Relaxed surfaces of YNb6Sn6 (P6/mmm)

Miller indices refer to the conventional cell with roughly a = 5.8 Å, c = 9.5 Å. A slab's termination, or an adsorbate's site, needn't be the most stable one. Unless it was free, the lattice is the bulk crystal's, which may come from another functional.

A (0001) slab (12 Nb, 12 Sn and 2 Y atoms), relaxed in r2SCAN with the first 13 atoms held:
26
Lattice="5.7789 0 0 -2.8894 5.0047 0 0 0 32.8469" pbc="T T F"
Y 0 0 12.457
Sn 2.889 1.668 12.457
Sn 0 3.336 12.457
Nb 2.889 0 14.856
Nb -1.445 2.502 14.856
Nb 1.445 2.502 14.856
Sn 0 0 15.583
Sn 2.889 1.668 17.263
Sn 0 3.336 17.263
Sn 0 0 18.944
Nb 2.889 0 19.671
Nb -1.445 2.502 19.671
Nb 1.445 2.502 19.671
Sn 2.889 1.668 7.509
Sn 0 3.336 7.509
Sn 0 0 9.44
Nb 2.889 0 10.011
Nb -1.445 2.502 10.011
Nb 1.445 2.502 10.011
Y 0 0 22.083
Sn 2.889 1.668 22.078
Sn 0 3.336 22.078
Nb 2.889 0 24.441
Nb -1.445 2.502 24.441
Nb 1.445 2.502 24.441
Sn 0 0 25.223

A (0001) slab (24 Nb, 24 Sn and 4 Y atoms), relaxed in r2SCAN:
52
Lattice="5.7789 0 0 0 10.0093 0 0 0 34.5269" pbc="T T F"
Sn 0 6.734 7.562
Sn 2.889 8.28 7.562
Sn 0 0.051 9.423
Sn 2.889 4.954 9.423
Nb 2.889 0.027 10.048
Nb 0 4.977 10.048
Nb 1.445 7.507 10.039
Nb 4.334 7.507 10.039
Nb 1.445 2.502 10.105
Nb 4.334 2.502 10.105
Sn 0 6.669 12.445
Sn 2.889 8.345 12.445
Y 0 0.003 12.55
Sn 2.889 1.664 12.466
Sn 0 3.341 12.466
Y 2.889 5.002 12.55
Nb 1.445 7.507 14.847
Nb 4.334 7.507 14.847
Nb 2.889 0 14.859
Nb 1.445 2.502 14.864
Nb 4.334 2.502 14.864
Nb 0 5.005 14.859
Sn 2.889 5.006 15.667
Sn 0 10.008 15.667
Sn 2.889 1.671 17.268
Sn 0 3.334 17.268
Sn 0 6.675 17.259
Sn 2.889 8.339 17.259
Sn 0 0.002 18.86
Sn 2.889 5.003 18.86
Nb 2.889 0 19.668
Nb 1.445 2.502 19.679
Nb 4.334 2.502 19.679
Nb 0 5.005 19.668
Nb 1.445 7.507 19.662
Nb 4.334 7.507 19.662
Y 2.889 5.007 21.977
Y 0 10.007 21.977
Sn 2.889 1.664 22.082
Sn 0 3.341 22.082
Sn 0 6.669 22.061
Sn 2.889 8.345 22.061
Nb 1.445 7.507 24.422
Nb 4.334 7.507 24.422
Nb 1.445 2.502 24.488
Nb 4.334 2.502 24.488
Nb 0 5.032 24.479
Nb 2.889 9.982 24.479
Sn 2.889 5.055 25.104
Sn 0 9.959 25.104
Sn 2.889 1.729 26.965
Sn 0 3.276 26.965

A (10-11) slab (18 Nb, 18 Sn and 3 Y atoms), relaxed in r2SCAN:
39
Lattice="5.7789 0 0 2.8894 10.8381 0 0 0 27.1377" pbc="T T F"
Sn 2.889 9.235 7.606
Sn 5.779 5.895 7.723
Nb 2.889 6.354 8.055
Nb 1.542 0.804 8.16
Nb 4.237 0.804 8.16
Sn 2.889 3.459 8.222
Y 5.779 8.705 9.197
Sn 5.779 2.765 9.763
Nb 1.467 5.273 10.192
Nb 4.312 5.273 10.192
Nb 2.889 10.711 10.22
Sn 2.889 7.795 10.592
Sn 2.889 0.575 10.732
Sn 2.889 3.426 12.068
Sn 5.779 6.981 12.086
Nb 5.779 4.098 12.431
Nb 4.335 9.481 12.495
Nb 7.223 9.481 12.495
Sn 5.779 1.177 12.83
Y 2.889 6.216 13.569
Sn 2.889 0.417 14.308
Nb 1.444 2.952 14.642
Nb 4.335 2.952 14.642
Nb 5.779 8.335 14.707
Sn 5.779 5.452 15.052
Sn 2.889 9.006 15.07
Sn 5.779 1.019 16.406
Sn 2.889 4.638 16.546
Nb 2.889 1.721 16.918
Nb 4.312 7.159 16.945
Nb 7.245 7.159 16.945
Sn 5.779 9.668 17.374
Y 5.779 3.727 17.94
Sn 2.889 8.974 18.916
Nb 1.347 0.79 18.978
Nb 4.432 0.79 18.978
Nb 2.889 6.079 19.083
Sn 5.779 6.538 19.414
Sn 2.889 3.197 19.531

A (10-10) slab (18 Nb, 18 Sn and 3 Y atoms), relaxed in r2SCAN with the first 13 atoms held:
39
Lattice="5.7789 0 0 0 9.6135 0 0 0 28.6458" pbc="T T F"
Y 2.889 0 12.655
Nb 0 2.399 12.655
Sn 2.889 3.127 12.655
Sn 2.889 6.487 12.655
Nb 0 7.214 12.655
Sn 0 0 14.323
Sn 0 4.807 14.323
Nb 1.445 2.399 15.157
Nb 4.334 2.399 15.157
Nb 1.445 7.214 15.157
Nb 4.334 7.214 15.157
Sn 2.889 0 15.991
Sn 2.889 4.807 15.991
Sn 0 3.122 7.568
Sn 0 6.491 7.568
Nb 2.889 2.479 7.803
Nb 2.889 7.134 7.803
Y 0 0 7.85
Sn 2.889 0 9.161
Sn 2.889 4.807 9.317
Nb 1.463 2.382 10.135
Nb 4.316 2.382 10.135
Nb 1.463 7.231 10.135
Nb 4.316 7.231 10.135
Sn 0 4.807 10.936
Sn 0 0 11.029
Y 0 0 17.643
Sn 0 3.156 17.612
Sn 0 6.458 17.612
Nb 2.889 2.403 17.713
Nb 2.889 7.211 17.713
Sn 2.889 0 19.467
Sn 2.889 4.807 19.487
Nb 1.355 2.389 20.059
Nb 4.424 2.389 20.059
Nb 1.355 7.224 20.059
Nb 4.424 7.224 20.059
Sn 0 4.807 20.835
Sn 0 0 20.92
